Relaxed structures from a DFT study of SiMe3(NMe2) adsorbed on bare Ti(0001)

They can include metastable forms and reference structures, such as a clean host or a free molecule. Learned potentials proposed many of the starting structures, and made any amorphous part.

A slab (C5H15NSiTi64, net moment 0.7 μB), relaxed in r2SCAN+rVV10 with the first 32 atoms held:
86
Lattice="11.7103 0 0 -5.8552 10.1414 0 0 0 28" pbc="T T F"
Ti 0 1.69 5
Ti 2.928 1.69 5
Ti 5.855 1.69 5
Ti 8.783 1.69 5
Ti -1.464 4.226 5
Ti 1.464 4.226 5
Ti 4.391 4.226 5
Ti 7.319 4.226 5
Ti -2.928 6.761 5
Ti 0 6.761 5
Ti 2.928 6.761 5
Ti 5.855 6.761 5
Ti -4.391 9.296 5
Ti -1.464 9.296 5
Ti 1.464 9.296 5
Ti 4.391 9.296 5
Ti 1.464 0.845 7.313
Ti 4.391 0.845 7.313
Ti 7.319 0.845 7.313
Ti 10.246 0.845 7.313
Ti 0 3.381 7.313
Ti 2.928 3.381 7.313
Ti 5.855 3.381 7.313
Ti 8.783 3.381 7.313
Ti -1.464 5.916 7.313
Ti 1.464 5.916 7.313
Ti 4.391 5.916 7.313
Ti 7.319 5.916 7.313
Ti -2.928 8.451 7.313
Ti 0 8.451 7.313
Ti 2.928 8.451 7.313
Ti 5.855 8.451 7.313
Ti 1.442 4.264 9.744
Ti -1.415 9.271 9.738
Ti 4.358 9.272 9.731
Ti 2.869 1.636 9.799
Ti 0.083 1.672 9.828
Ti 5.848 1.715 9.759
Ti 8.79 1.696 9.752
Ti -1.446 4.184 9.77
Ti 4.414 4.212 9.753
Ti 7.326 4.23 9.785
Ti -2.954 6.749 9.754
Ti 0.011 6.78 9.767
Ti 2.939 6.752 9.771
Ti 5.887 6.756 9.759
Ti 1.461 9.285 9.776
Ti -4.398 9.381 9.802
Ti 4.381 0.833 11.909
Ti 7.316 0.844 11.947
Ti 10.267 0.83 11.913
Ti 2.919 3.381 11.886
Ti -1.461 5.914 11.926
Ti -2.928 8.468 11.896
Ti 5.849 8.461 11.905
Ti 0.028 3.373 11.989
Ti 5.858 3.383 11.981
Ti 8.785 3.374 11.965
Ti 1.468 5.931 11.968
Ti 4.4 5.915 11.956
Ti 7.319 5.914 11.989
Ti 2.921 8.444 11.973
Ti 0.001 8.451 12.001
Ti 1.463 0.844 12.364
H -0.779 3.31 14.366
H 10.272 0.111 14.581
H 3.743 0.886 14.563
H -3.282 8.98 14.638
H 0.923 3.73 14.692
N 1.636 0.736 14.756
H -5.043 8.914 14.829
H 2.93 2.423 14.909
C 2.931 1.354 15.133
C 0.026 3.267 15.118
C -4.141 9.444 15.135
C 10.481 0.474 15.596
Si 0.304 1.521 15.706
H 9.615 1.063 15.91
H -0.304 3.903 15.946
H 3.148 1.208 16.199
H -4.002 9.322 16.219
H 4.686 9.738 16.244
C 0.825 1.609 17.505
H 1.612 2.345 17.678
H 1.158 0.651 17.911
H -0.045 1.921 18.09

A slab (C5H15NSiTi64, net moment 0.7 μB), relaxed in r2SCAN+rVV10 with the first 32 atoms held:
86
Lattice="11.7103 0 0 -5.8552 10.1414 0 0 0 28" pbc="T T F"
Ti 0 1.69 5
Ti 2.928 1.69 5
Ti 5.855 1.69 5
Ti 8.783 1.69 5
Ti -1.464 4.226 5
Ti 1.464 4.226 5
Ti 4.391 4.226 5
Ti 7.319 4.226 5
Ti -2.928 6.761 5
Ti 0 6.761 5
Ti 2.928 6.761 5
Ti 5.855 6.761 5
Ti -4.391 9.296 5
Ti -1.464 9.296 5
Ti 1.464 9.296 5
Ti 4.391 9.296 5
Ti 1.464 0.845 7.313
Ti 4.391 0.845 7.313
Ti 7.319 0.845 7.313
Ti 10.246 0.845 7.313
Ti 0 3.381 7.313
Ti 2.928 3.381 7.313
Ti 5.855 3.381 7.313
Ti 8.783 3.381 7.313
Ti -1.464 5.916 7.313
Ti 1.464 5.916 7.313
Ti 4.391 5.916 7.313
Ti 7.319 5.916 7.313
Ti -2.928 8.451 7.313
Ti 0 8.451 7.313
Ti 2.928 8.451 7.313
Ti 5.855 8.451 7.313
Ti 1.474 4.274 9.738
Ti -1.442 9.247 9.743
Ti 4.361 9.267 9.73
Ti 0.072 1.635 9.8
Ti 2.852 1.666 9.799
Ti 5.866 1.709 9.751
Ti 8.792 1.715 9.761
Ti -1.485 4.204 9.752
Ti 4.408 4.196 9.761
Ti 7.329 4.233 9.784
Ti -2.955 6.797 9.771
Ti 0.03 6.751 9.766
Ti 2.913 6.76 9.776
Ti 5.869 6.759 9.753
Ti 1.469 9.313 9.771
Ti -4.359 9.371 9.827
Ti 4.393 0.837 11.878
Ti 10.249 0.83 11.903
Ti 0.014 3.369 11.894
Ti 2.911 3.374 11.918
Ti -1.465 5.921 11.923
Ti 4.39 5.912 11.943
Ti 5.857 8.476 11.914
Ti 7.325 0.852 11.963
Ti 5.861 3.38 11.978
Ti 8.782 3.38 11.989
Ti 1.467 5.913 12.003
Ti 7.317 5.921 11.967
Ti 0.019 8.444 11.964
Ti 2.921 8.445 11.973
Ti -2.917 8.483 11.997
Ti 1.461 0.846 12.361
H -3.343 7.806 14.351
H 2.613 2.805 14.571
H 5.256 8.813 14.582
H -2.146 9.095 14.649
H 0.253 2.78 14.653
N 1.455 1.038 14.759
H -0.66 1.273 14.837
H 3.559 1.344 14.908
C 0.243 1.802 15.145
C 2.628 1.865 15.136
C -2.978 8.536 15.092
C 5.684 8.804 15.592
Si -4.361 9.628 15.699
H 5.778 7.756 15.891
H -2.565 7.943 15.915
H 0.206 1.976 16.23
H 2.608 2.121 16.203
H 4.956 9.277 16.256
C -4.018 10.026 17.498
H 2.865 0.211 17.666
H 1.167 0.64 17.913
H -4.167 9.112 18.078

A slab (C5H15NSiTi64, net moment 0.7 μB), relaxed in r2SCAN+rVV10 with the first 32 atoms held:
86
Lattice="11.7103 0 0 -5.8552 10.1414 0 0 0 28" pbc="T T F"
Ti 0 1.69 5
Ti 2.928 1.69 5
Ti 5.855 1.69 5
Ti 8.783 1.69 5
Ti -1.464 4.226 5
Ti 1.464 4.226 5
Ti 4.391 4.226 5
Ti 7.319 4.226 5
Ti -2.928 6.761 5
Ti 0 6.761 5
Ti 2.928 6.761 5
Ti 5.855 6.761 5
Ti -4.391 9.296 5
Ti -1.464 9.296 5
Ti 1.464 9.296 5
Ti 4.391 9.296 5
Ti 1.464 0.845 7.313
Ti 4.391 0.845 7.313
Ti 7.319 0.845 7.313
Ti 10.246 0.845 7.313
Ti 0 3.381 7.313
Ti 2.928 3.381 7.313
Ti 5.855 3.381 7.313
Ti 8.783 3.381 7.313
Ti -1.464 5.916 7.313
Ti 1.464 5.916 7.313
Ti 4.391 5.916 7.313
Ti 7.319 5.916 7.313
Ti -2.928 8.451 7.313
Ti 0 8.451 7.313
Ti 2.928 8.451 7.313
Ti 5.855 8.451 7.313
Ti 2.928 1.734 9.723
Ti 5.818 6.728 9.73
Ti -0.016 1.665 9.765
Ti 5.879 1.687 9.751
Ti 8.795 1.675 9.788
Ti -1.479 4.226 9.757
Ti 1.463 4.218 9.767
Ti 4.391 4.227 9.777
Ti 7.347 4.217 9.759
Ti 2.945 6.745 9.762
Ti -2.938 6.838 9.806
Ti 0.042 6.763 9.752
Ti -1.518 9.232 9.822
Ti -4.308 9.26 9.8
Ti 1.417 9.304 9.773
Ti 4.399 9.324 9.757
Ti 1.49 0.839 11.906
Ti 4.379 0.842 11.887
Ti -1.468 5.927 11.912
Ti 7.312 5.925 11.907
Ti 5.875 8.436 11.892
Ti 2.921 8.451 11.925
Ti 7.32 0.847 11.974
Ti 10.254 0.839 12.003
Ti -0.003 3.376 11.95
Ti 2.928 3.386 11.976
Ti 5.858 3.384 11.958
Ti 8.786 3.373 11.976
Ti 1.472 5.907 11.96
Ti 4.388 5.912 11.988
Ti -0.025 8.439 11.992
Ti -2.93 8.441 12.37
H 0.317 7.729 14.375
H 1.815 0.291 14.575
H -2.117 5.559 14.585
H 6.481 8.395 14.647
H -0.168 9.412 14.706
H 7.305 6.838 14.838
N -3.118 8.533 14.767
H 3.551 0.355 14.923
C -4.398 7.884 15.145
C -0.122 8.402 15.129
C -3.23 9.963 15.145
C -1.913 5.918 15.601
Si -1.773 7.77 15.717
H -0.972 5.462 15.919
H 0.594 8.432 15.957
H -2.707 5.532 16.246
H -4.574 7.943 16.229
H -3.466 10.076 16.211
C -1.958 8.261 17.516
H -1.716 9.31 17.692
H -2.953 8.068 17.921
H -1.252 7.664 18.101

A slab (C5H15NSiTi64, net moment 0.7 μB), relaxed in r2SCAN+rVV10 with the first 32 atoms held:
86
Lattice="11.7103 0 0 -5.8552 10.1414 0 0 0 28" pbc="T T F"
Ti 0 1.69 5
Ti 2.928 1.69 5
Ti 5.855 1.69 5
Ti 8.783 1.69 5
Ti -1.464 4.226 5
Ti 1.464 4.226 5
Ti 4.391 4.226 5
Ti 7.319 4.226 5
Ti -2.928 6.761 5
Ti 0 6.761 5
Ti 2.928 6.761 5
Ti 5.855 6.761 5
Ti -4.391 9.296 5
Ti -1.464 9.296 5
Ti 1.464 9.296 5
Ti 4.391 9.296 5
Ti 1.464 0.845 7.313
Ti 4.391 0.845 7.313
Ti 7.319 0.845 7.313
Ti 10.246 0.845 7.313
Ti 0 3.381 7.313
Ti 2.928 3.381 7.313
Ti 5.855 3.381 7.313
Ti 8.783 3.381 7.313
Ti -1.464 5.916 7.313
Ti 1.464 5.916 7.313
Ti 4.391 5.916 7.313
Ti 7.319 5.916 7.313
Ti -2.928 8.451 7.313
Ti 0 8.451 7.313
Ti 2.928 8.451 7.313
Ti 5.855 8.451 7.313
Ti 5.863 1.696 9.748
Ti 1.509 4.264 9.743
Ti -1.423 9.275 9.73
Ti 4.35 9.273 9.739
Ti 0.063 1.63 9.798
Ti 2.849 1.686 9.829
Ti 8.804 1.715 9.762
Ti -1.481 4.223 9.751
Ti 4.374 4.173 9.772
Ti 7.313 4.233 9.783
Ti -0.01 6.747 9.769
Ti 5.893 6.75 9.753
Ti -2.951 6.756 9.762
Ti 2.922 6.791 9.763
Ti 1.479 9.284 9.777
Ti -4.37 9.384 9.8
Ti 4.376 0.835 11.904
Ti 7.328 0.846 11.947
Ti 10.264 0.833 11.919
Ti 0.01 3.387 11.874
Ti 4.391 5.912 11.915
Ti -2.914 8.461 11.908
Ti 5.865 8.473 11.893
Ti 2.898 3.375 12.012
Ti 5.856 3.374 11.962
Ti 8.784 3.386 11.978
Ti -1.47 5.919 11.963
Ti 1.465 5.935 11.961
Ti 7.323 5.915 11.992
Ti 0.012 8.446 11.97
Ti 2.935 8.453 12.004
Ti 1.473 0.846 12.36
H 3.714 3.395 14.311
H 4.452 0.224 14.586
H 10.951 0.817 14.588
H 1.976 3.742 14.557
H 6.356 8.955 14.68
N 1.352 0.753 14.76
H -3.591 8.973 14.84
H -0.006 2.387 14.916
C 2.88 3.341 15.033
C 0.038 1.321 15.146
C -4.511 9.465 15.158
C 4.232 0.609 15.59
Si 2.664 1.606 15.678
H 3.145 4.031 15.841
H 5.077 1.239 15.883
H -0.162 1.173 16.215
H -4.624 9.35 16.245
H -1.652 9.892 16.265
C 2.151 1.734 17.476
H 1.339 2.448 17.63
H 1.853 0.78 17.915
H 3.012 2.095 18.046

A slab (C5H15NSiTi64, net moment 2.5 μB), relaxed in r2SCAN+rVV10 with the first 32 atoms held:
86
Lattice="11.7103 0 0 -5.8552 10.1414 0 0 0 28" pbc="T T F"
Ti 0 1.69 5
Ti 2.928 1.69 5
Ti 5.855 1.69 5
Ti 8.783 1.69 5
Ti -1.464 4.226 5
Ti 1.464 4.226 5
Ti 4.391 4.226 5
Ti 7.319 4.226 5
Ti -2.928 6.761 5
Ti 0 6.761 5
Ti 2.928 6.761 5
Ti 5.855 6.761 5
Ti -4.391 9.296 5
Ti -1.464 9.296 5
Ti 1.464 9.296 5
Ti 4.391 9.296 5
Ti 1.464 0.845 7.313
Ti 4.391 0.845 7.313
Ti 7.319 0.845 7.313
Ti 10.246 0.845 7.313
Ti 0 3.381 7.313
Ti 2.928 3.381 7.313
Ti 5.855 3.381 7.313
Ti 8.783 3.381 7.313
Ti -1.464 5.916 7.313
Ti 1.464 5.916 7.313
Ti 4.391 5.916 7.313
Ti 7.319 5.916 7.313
Ti -2.928 8.451 7.313
Ti 0 8.451 7.313
Ti 2.928 8.451 7.313
Ti 5.855 8.451 7.313
Ti 0.016 1.683 9.75
Ti 2.936 1.684 9.779
Ti 5.837 1.677 9.762
Ti 8.783 1.702 9.778
Ti -1.473 4.218 9.78
Ti 1.456 4.232 9.755
Ti 4.404 4.239 9.754
Ti 7.335 4.215 9.779
Ti 0.006 6.748 9.757
Ti 5.849 6.746 9.755
Ti -2.921 6.78 9.759
Ti 2.93 6.757 9.792
Ti -4.387 9.288 9.779
Ti -1.47 9.304 9.788
Ti 1.479 9.297 9.755
Ti 4.384 9.297 9.754
Ti 2.931 3.41 11.928
Ti 0.023 8.438 11.935
Ti 5.829 8.434 11.933
Ti 7.311 0.845 11.959
Ti 10.259 0.844 11.951
Ti 1.44 0.858 11.977
Ti 4.414 0.859 12.008
Ti 0.006 3.368 11.956
Ti 5.851 3.372 11.956
Ti 8.785 3.379 11.998
Ti -1.467 5.921 11.961
Ti 1.457 5.91 11.979
Ti 4.399 5.912 11.984
Ti 7.325 5.926 11.952
Ti -2.924 8.425 11.999
Ti 2.929 8.459 11.976
H 2.887 1.101 13.643
H -3.892 9.581 13.606
H -2.017 9.628 13.776
C 2.868 0.018 13.991
H 0.143 2.217 15.106
H 5.236 9.961 15.066
Si 2.59 0.095 15.885
H -3.579 7.771 15.943
H 3.774 2.277 16.017
C 0.59 2.003 16.093
C 5.712 9.854 16.057
N 0.986 0.612 16.216
H 1.444 2.668 16.226
H 6.019 8.814 16.171
H 4.843 0.93 16.37
H -1.936 8.232 16.36
C 3.833 1.315 16.532
C -2.987 8.504 16.497
H 4.948 10.067 16.813
H -0.158 2.253 16.854
H 3.704 1.491 17.602
H -3.226 8.407 17.558

A slab (C5H15NSiTi64, net moment 3 μB), relaxed in r2SCAN+rVV10 with the first 32 atoms held:
86
Lattice="11.7103 0 0 -5.8552 10.1414 0 0 0 28" pbc="T T F"
Ti 0 1.69 5
Ti 2.928 1.69 5
Ti 5.855 1.69 5
Ti 8.783 1.69 5
Ti -1.464 4.226 5
Ti 1.464 4.226 5
Ti 4.391 4.226 5
Ti 7.319 4.226 5
Ti -2.928 6.761 5
Ti 0 6.761 5
Ti 2.928 6.761 5
Ti 5.855 6.761 5
Ti -4.391 9.296 5
Ti -1.464 9.296 5
Ti 1.464 9.296 5
Ti 4.391 9.296 5
Ti 1.464 0.845 7.313
Ti 4.391 0.845 7.313
Ti 7.319 0.845 7.313
Ti 10.246 0.845 7.313
Ti 0 3.381 7.313
Ti 2.928 3.381 7.313
Ti 5.855 3.381 7.313
Ti 8.783 3.381 7.313
Ti -1.464 5.916 7.313
Ti 1.464 5.916 7.313
Ti 4.391 5.916 7.313
Ti 7.319 5.916 7.313
Ti -2.928 8.451 7.313
Ti 0 8.451 7.313
Ti 2.928 8.451 7.313
Ti 5.855 8.451 7.313
Ti -0.023 1.687 9.735
Ti 2.93 1.735 9.698
Ti -1.487 4.195 9.742
Ti 7.352 4.233 9.728
Ti 0.037 6.742 9.726
Ti 2.915 6.742 9.747
Ti 5.884 1.668 9.755
Ti 8.762 1.659 9.79
Ti 1.456 4.226 9.783
Ti 4.397 4.215 9.753
Ti -2.928 6.842 9.82
Ti 5.817 6.75 9.793
Ti -1.545 9.247 9.826
Ti -4.332 9.258 9.777
Ti 1.444 9.304 9.783
Ti 4.451 9.296 9.779
Ti 1.482 0.845 11.876
Ti 4.362 0.871 11.885
Ti 5.875 3.396 11.92
Ti -1.455 5.898 11.873
Ti 4.339 5.887 11.945
Ti -0.055 8.416 11.938
Ti 2.98 8.439 11.922
Ti 7.301 0.83 12.001
Ti 10.25 0.861 11.976
Ti -0.002 3.374 11.954
Ti 2.93 3.383 11.961
Ti 8.773 3.373 11.96
Ti 1.457 5.932 11.976
Ti 7.33 5.885 11.953
Ti 5.954 8.466 12.056
Ti -3.001 8.428 12.457
H -4.494 9.54 13.088
C 6.993 7.19 13.799
H 6.764 6.103 13.972
H 6.016 7.664 14.069
H -0.25 8.977 14.504
H 4.088 0.608 14.641
H -0.762 7.28 14.673
N -2.335 8.713 14.692
H 2.367 0.342 14.954
C -0.957 8.299 15.009
H -2.281 5.478 15.14
C -2.489 10.106 15.161
Si -3.619 7.578 15.262
C -2.829 6.022 15.914
H -0.752 8.365 16.086
H 3.567 0.04 16.238
H -5.159 9.277 16.233
H 8.091 5.358 16.275
C -4.615 8.406 16.605
H -2.151 6.218 16.747
H 6.355 7.694 16.979
H -4.001 8.722 17.451

A slab (C5H15NSiTi64, net moment 2.9 μB), relaxed in r2SCAN+rVV10 with the first 32 atoms held:
86
Lattice="11.7103 0 0 -5.8552 10.1414 0 0 0 28" pbc="T T F"
Ti 0 1.69 5
Ti 2.928 1.69 5
Ti 5.855 1.69 5
Ti 8.783 1.69 5
Ti -1.464 4.226 5
Ti 1.464 4.226 5
Ti 4.391 4.226 5
Ti 7.319 4.226 5
Ti -2.928 6.761 5
Ti 0 6.761 5
Ti 2.928 6.761 5
Ti 5.855 6.761 5
Ti -4.391 9.296 5
Ti -1.464 9.296 5
Ti 1.464 9.296 5
Ti 4.391 9.296 5
Ti 1.464 0.845 7.313
Ti 4.391 0.845 7.313
Ti 7.319 0.845 7.313
Ti 10.246 0.845 7.313
Ti 0 3.381 7.313
Ti 2.928 3.381 7.313
Ti 5.855 3.381 7.313
Ti 8.783 3.381 7.313
Ti -1.464 5.916 7.313
Ti 1.464 5.916 7.313
Ti 4.391 5.916 7.313
Ti 7.319 5.916 7.313
Ti -2.928 8.451 7.313
Ti 0 8.451 7.313
Ti 2.928 8.451 7.313
Ti 5.855 8.451 7.313
Ti -1.491 4.218 9.738
Ti 1.458 4.26 9.72
Ti -2.936 6.754 9.731
Ti -1.427 9.271 9.736
Ti 1.451 9.287 9.742
Ti 0.061 1.632 9.808
Ti 2.872 1.649 9.784
Ti 5.846 1.714 9.773
Ti 8.842 1.688 9.773
Ti 4.426 4.219 9.785
Ti 7.313 4.193 9.781
Ti 2.924 6.741 9.759
Ti 0.015 6.759 9.774
Ti 5.868 6.803 9.767
Ti 4.375 9.293 9.769
Ti -4.396 9.355 9.804
Ti 4.37 0.828 11.923
Ti 7.344 0.836 11.924
Ti -0.023 3.371 11.893
Ti 2.895 3.364 11.903
Ti -1.466 5.913 11.928
Ti 7.31 5.904 11.931
Ti -2.924 8.44 11.899
Ti 2.913 8.444 11.929
Ti 10.294 0.858 12.037
Ti 5.858 3.374 12.012
Ti 8.8 3.357 11.995
Ti 1.473 5.903 11.976
Ti 4.404 5.944 11.959
Ti 0.012 8.45 11.971
Ti 5.867 8.504 12.004
Ti 1.465 0.807 12.314
H -1.441 2.557 13.009
C 5.79 10.081 13.846
H 10.716 0.394 14.246
H 5.754 9.033 14.205
N 1.113 0.642 14.448
H 0.202 2.563 14.358
H -2.668 7.977 14.381
H 4.349 0.558 14.914
H -4.319 7.541 14.873
C 0.735 1.933 15.074
C -3.427 8.1 15.167
H 1.631 2.468 15.388
Si -3.728 9.872 15.639
C 3.755 0.611 15.831
H 0.072 1.773 15.932
H 3.657 1.663 16.106
H -3.012 7.602 16.052
H 4.332 0.117 16.619
H 6.011 9.509 17.115
C -4.673 9.859 17.255
H 1.141 0.695 17.738
H -4.188 9.17 17.951

A slab (C5H15NSiTi64, net moment 5.5 μB), relaxed in r2SCAN+rVV10 with the first 32 atoms held:
86
Lattice="11.7103 0 0 -5.8552 10.1414 0 0 0 28" pbc="T T F"
Ti 0 1.69 5
Ti 2.928 1.69 5
Ti 5.855 1.69 5
Ti 8.783 1.69 5
Ti -1.464 4.226 5
Ti 1.464 4.226 5
Ti 4.391 4.226 5
Ti 7.319 4.226 5
Ti -2.928 6.761 5
Ti 0 6.761 5
Ti 2.928 6.761 5
Ti 5.855 6.761 5
Ti -4.391 9.296 5
Ti -1.464 9.296 5
Ti 1.464 9.296 5
Ti 4.391 9.296 5
Ti 1.464 0.845 7.313
Ti 4.391 0.845 7.313
Ti 7.319 0.845 7.313
Ti 10.246 0.845 7.313
Ti 0 3.381 7.313
Ti 2.928 3.381 7.313
Ti 5.855 3.381 7.313
Ti 8.783 3.381 7.313
Ti -1.464 5.916 7.313
Ti 1.464 5.916 7.313
Ti 4.391 5.916 7.313
Ti 7.319 5.916 7.313
Ti -2.928 8.451 7.313
Ti 0 8.451 7.313
Ti 2.928 8.451 7.313
Ti 5.855 8.451 7.313
Ti 5.877 1.728 9.748
Ti 1.48 4.261 9.744
Ti 5.905 6.729 9.748
Ti -2.968 6.755 9.75
Ti -1.399 9.261 9.705
Ti 4.318 9.28 9.669
Ti 0.079 1.607 9.812
Ti 2.85 1.643 9.803
Ti 8.792 1.732 9.771
Ti -1.439 4.189 9.767
Ti 4.374 4.175 9.759
Ti 7.328 4.292 9.821
Ti 0.02 6.771 9.755
Ti 2.922 6.79 9.765
Ti 1.474 9.319 9.781
Ti -4.356 9.371 9.769
Ti 5.794 8.512 11.814
Ti 4.383 0.82 11.883
Ti 10.256 0.787 11.896
Ti 0.054 3.297 11.921
Ti 2.882 3.309 11.94
Ti -1.461 5.937 11.92
Ti 4.376 5.915 11.91
Ti -2.878 8.503 11.907
Ti 7.319 0.868 11.964
Ti 5.86 3.409 11.972
Ti 8.781 3.413 11.988
Ti 1.465 5.893 11.974
Ti 0.028 8.44 11.972
Ti 2.928 8.448 11.981
Ti 7.332 5.999 12.066
Ti 1.433 0.618 12.498
H -2.661 10.054 13.051
H 6.34 7.562 13.541
C -4.481 8.308 13.486
H -3.573 7.577 13.585
N 1.28 0.83 14.762
H 10.869 0.979 14.812
H 0.022 2.527 14.81
H 2.375 2.627 14.923
H 3.365 1.163 15.033
Si -4.534 9.193 15.126
C 0.036 1.502 15.196
C 2.412 1.605 15.318
H 4.744 8.837 15.493
H -2.088 8.999 15.545
C 5.654 8.709 16.083
C -3.001 8.804 16.112
H -0.026 1.547 16.292
H 5.731 7.647 16.334
H 2.351 1.658 16.413
H -3.01 7.738 16.353
H 5.547 9.263 17.018
H -2.952 9.358 17.052

A slab (C5H15NSiTi64, net moment 10.7 μB), relaxed in rev-vdW-DF2 with the first 32 atoms held:
86
Lattice="11.6682 0 0 -5.8341 10.1049 0 0 0 27.8992" pbc="T T F"
Ti 0 1.684 4.982
Ti 2.917 1.684 4.982
Ti 5.834 1.684 4.982
Ti 8.751 1.684 4.982
Ti -1.459 4.211 4.982
Ti 1.459 4.211 4.982
Ti 4.375 4.211 4.982
Ti 7.293 4.211 4.982
Ti -2.917 6.737 4.982
Ti 0 6.737 4.982
Ti 2.917 6.737 4.982
Ti 5.834 6.737 4.982
Ti -4.375 9.262 4.982
Ti -1.459 9.262 4.982
Ti 1.459 9.262 4.982
Ti 4.375 9.262 4.982
Ti 1.459 0.842 7.287
Ti 4.375 0.842 7.287
Ti 7.293 0.842 7.287
Ti 10.209 0.842 7.287
Ti 0 3.369 7.287
Ti 2.918 3.369 7.287
Ti 5.834 3.369 7.287
Ti 8.751 3.369 7.287
Ti -1.459 5.895 7.287
Ti 1.459 5.895 7.287
Ti 4.375 5.895 7.287
Ti 7.293 5.895 7.287
Ti -2.917 8.421 7.287
Ti 0 8.421 7.287
Ti 2.918 8.421 7.287
Ti 5.834 8.421 7.287
Ti 1.458 4.291 9.627
Ti -1.417 9.209 9.642
Ti 4.302 9.229 9.632
Ti 0.069 1.62 9.693
Ti 2.814 1.653 9.694
Ti 5.82 1.718 9.673
Ti 8.76 1.734 9.685
Ti -1.52 4.184 9.672
Ti 4.397 4.163 9.679
Ti 7.287 4.214 9.686
Ti 0.015 6.733 9.689
Ti 2.886 6.741 9.697
Ti 5.85 6.736 9.675
Ti -2.977 6.78 9.685
Ti 1.452 9.27 9.687
Ti -4.359 9.364 9.702
Ti 4.309 0.817 11.748
Ti 0.052 3.331 11.733
Ti 7.297 0.849 11.828
Ti 10.274 0.802 11.767
Ti 2.842 3.33 11.766
Ti -1.471 5.894 11.793
Ti 4.375 5.876 11.807
Ti -2.931 8.528 11.823
Ti 5.855 8.513 11.761
Ti 5.858 3.361 11.875
Ti 8.735 3.374 11.893
Ti 1.454 5.878 11.893
Ti 7.295 5.877 11.853
Ti 0.016 8.413 11.851
Ti 2.92 8.414 11.862
Ti 1.448 0.831 12.47
H -3.054 7.863 14.384
H 0.109 2.664 14.622
H 2.5 2.798 14.553
H 5.374 8.509 14.564
N 1.409 0.976 14.775
H 10.939 1.103 14.829
H 3.508 1.378 14.943
H -1.954 9.125 15.001
C 0.147 1.69 15.136
C 2.546 1.869 15.146
C -2.838 8.517 15.249
C 5.734 8.595 15.604
Si -4.324 9.531 15.758
H 5.879 7.569 15.98
H -2.56 7.849 16.082
H 0.096 1.879 16.226
H 2.495 2.15 16.215
H 4.931 9.061 16.197
C -4.088 10.007 17.565
H 2.743 0.32 17.767
H 0.993 0.611 17.937
H -4.184 9.088 18.166

A slab (C5H15NSiTi64, net moment 3.7 μB), relaxed in vdW-DF2 with the first 32 atoms held:
86
Lattice="11.8977 0 0 -5.9488 10.3037 0 0 0 28.448" pbc="T T F"
Ti 0 1.717 5.08
Ti 2.975 1.717 5.08
Ti 5.949 1.717 5.08
Ti 8.924 1.717 5.08
Ti -1.487 4.294 5.08
Ti 1.487 4.294 5.08
Ti 4.461 4.294 5.08
Ti 7.436 4.294 5.08
Ti -2.975 6.869 5.08
Ti 0 6.869 5.08
Ti 2.975 6.869 5.08
Ti 5.949 6.869 5.08
Ti -4.461 9.445 5.08
Ti -1.487 9.445 5.08
Ti 1.487 9.445 5.08
Ti 4.461 9.445 5.08
Ti 1.487 0.859 7.43
Ti 4.461 0.859 7.43
Ti 7.436 0.859 7.43
Ti 10.41 0.859 7.43
Ti 0 3.435 7.43
Ti 2.975 3.435 7.43
Ti 5.949 3.435 7.43
Ti 8.924 3.435 7.43
Ti -1.487 6.011 7.43
Ti 1.487 6.011 7.43
Ti 4.461 6.011 7.43
Ti 7.436 6.011 7.43
Ti -2.975 8.586 7.43
Ti 0 8.586 7.43
Ti 2.975 8.586 7.43
Ti 5.949 8.586 7.43
Ti 1.478 4.366 9.817
Ti -1.436 9.409 9.826
Ti 4.397 9.412 9.822
Ti 0.076 1.671 9.886
Ti 2.884 1.67 9.888
Ti 5.924 1.757 9.866
Ti 8.927 1.759 9.874
Ti -1.526 4.261 9.87
Ti 4.487 4.264 9.864
Ti 7.43 4.299 9.871
Ti -3.02 6.883 9.87
Ti 0.006 6.875 9.881
Ti 2.954 6.873 9.882
Ti 5.979 6.879 9.871
Ti 1.479 9.447 9.877
Ti -4.466 9.546 9.884
Ti 4.393 0.822 12.001
Ti 10.484 0.824 11.999
Ti 0.071 3.388 11.992
Ti 2.908 3.395 11.986
Ti -1.494 6.004 12.041
Ti 4.468 6.002 12.043
Ti -2.992 8.685 12.014
Ti 5.965 8.688 12.007
Ti 7.429 0.867 12.056
Ti 5.971 3.438 12.102
Ti 8.906 3.442 12.112
Ti 1.486 6 12.106
Ti 7.44 5.991 12.093
Ti 0.006 8.582 12.094
Ti 2.972 8.585 12.087
Ti 1.488 0.842 12.755
H 2.839 2.687 14.943
H -3.191 8.193 14.859
H 5.472 8.717 14.927
H 0.437 2.873 14.965
N 1.504 1.028 15.197
H 3.648 1.159 15.31
H -0.599 1.475 15.284
C 2.778 1.774 15.537
C 0.349 1.948 15.538
C -3.122 8.641 15.854
H -2.148 9.13 15.935
C 5.669 8.971 15.972
Si -4.557 9.798 16.233
H 4.84 9.589 16.325
H 5.65 8.036 16.543
H 2.799 2.058 16.597
H 0.351 2.209 16.604
H -3.14 7.819 16.579
C -4.429 10.292 18.062
H 2.493 0.411 18.321
H 0.749 0.699 18.37
H -4.562 9.39 18.669
